Relaxed structures from a DFT study of a 5-layer stack of BN in Ab Bc Ca Bc Ca stacking; sites lettered from the bottom, anions in capitals

They can include metastable forms, forms that only their symmetry keeps from distorting, and reference structures, such as a clean host or a free molecule. Many lattices were held, and may come from another functional.

A free-standing sheet (5 B and 5 N atoms), relaxed in r2SCAN+rVV10:
10
Lattice="2.1632 -1.2489 0 2.1632 1.2489 0 0 0 27" pbc="T T F"
N 0 0 6.96
B 1.442 0 6.962
N 1.442 0 10.238
B 2.884 0 10.238
B 0 0 13.501
N 2.884 0 13.501
N 1.442 0 16.763
B 2.884 0 16.762
B 0 0 20.037
N 2.884 0 20.038

A free-standing sheet (5 B and 5 N atoms), relaxed in rev-vdW-DF2:
10
Lattice="2.1726 -1.2544 0 2.1726 1.2544 0 0 0 27" pbc="T T F"
N 0 0 6.968
B 1.448 0 6.969
N 1.448 0 10.24
B 2.897 0 10.241
B 0 0 13.502
N 2.897 0 13.502
N 1.448 0 16.76
B 2.897 0 16.76
B 0 0 20.029
N 2.897 0 20.029

A free-standing sheet (5 B and 5 N atoms), relaxed in optB86b-vdW:
10
Lattice="2.1739 -1.2551 0 2.1739 1.2551 0 0 0 27" pbc="T T F"
N 0 0 6.993
B 1.449 0 6.994
N 1.449 0 10.252
B 2.899 0 10.253
B 0 0 13.502
N 2.899 0 13.502
N 1.449 0 16.749
B 2.899 0 16.748
B 0 0 20.004
N 2.899 0 20.004

A free-standing sheet (5 B and 5 N atoms), relaxed in LDA:
10
Lattice="2.156 -1.2447 0 2.156 1.2447 0 0 0 27" pbc="T T F"
N 0 0 7.041
B 1.437 0 7.044
N 1.437 0 10.27
B 2.875 0 10.271
B 0 0 13.502
N 2.875 0 13.502
N 1.437 0 16.73
B 2.875 0 16.731
B 0 0 19.954
N 2.875 0 19.955
